Relaxed surfaces of Nb7Ba8O24 (P-3m1)

Miller indices refer to the conventional cell with roughly a = 5.8 Å, c = 18.9 Å. A slab's termination, or an adsorbate's site, needn't be the most stable one. Unless it was free, the lattice is the bulk crystal's, which may come from another functional.

A (0001) slab (8 Ba, 7 Nb and 24 O atoms), relaxed in r2SCAN:
39
Lattice="5.805 0 0 -2.9025 5.0273 0 0 0 33.0365" pbc="T T F"
Ba 2.902 1.676 8.139
O 0 1.633 8.378
O -1.488 4.211 8.378
O 1.488 4.211 8.378
Nb 0 0 9.207
Ba 0 3.352 10.415
O 1.484 0.857 10.697
O 4.321 0.857 10.697
O 2.902 3.314 10.697
Nb 2.902 1.676 11.765
Ba 0 0 12.908
O 2.902 0.012 13.013
O 1.462 2.508 13.013
O 4.343 2.508 13.013
Nb 0 3.352 14.173
O 0 1.683 15.341
Ba 2.902 1.676 15.32
O -1.445 4.186 15.341
O 1.445 4.186 15.341
Nb 0 0 16.518
O 1.458 0.842 17.696
O 4.347 0.842 17.696
O 2.902 3.344 17.696
Ba 0 3.352 17.717
Nb 2.902 1.676 18.863
O -1.441 2.52 20.023
O 1.441 2.52 20.023
O 0 5.015 20.023
Ba 0 0 20.128
Nb 0 3.352 21.272
O 0 1.713 22.339
O -1.419 4.171 22.339
O 1.419 4.171 22.339
Ba 2.902 1.676 22.621
Nb 0 0 23.829
O 1.414 0.817 24.659
O 4.391 0.817 24.659
O 2.902 3.394 24.659
Ba 0 3.352 24.898
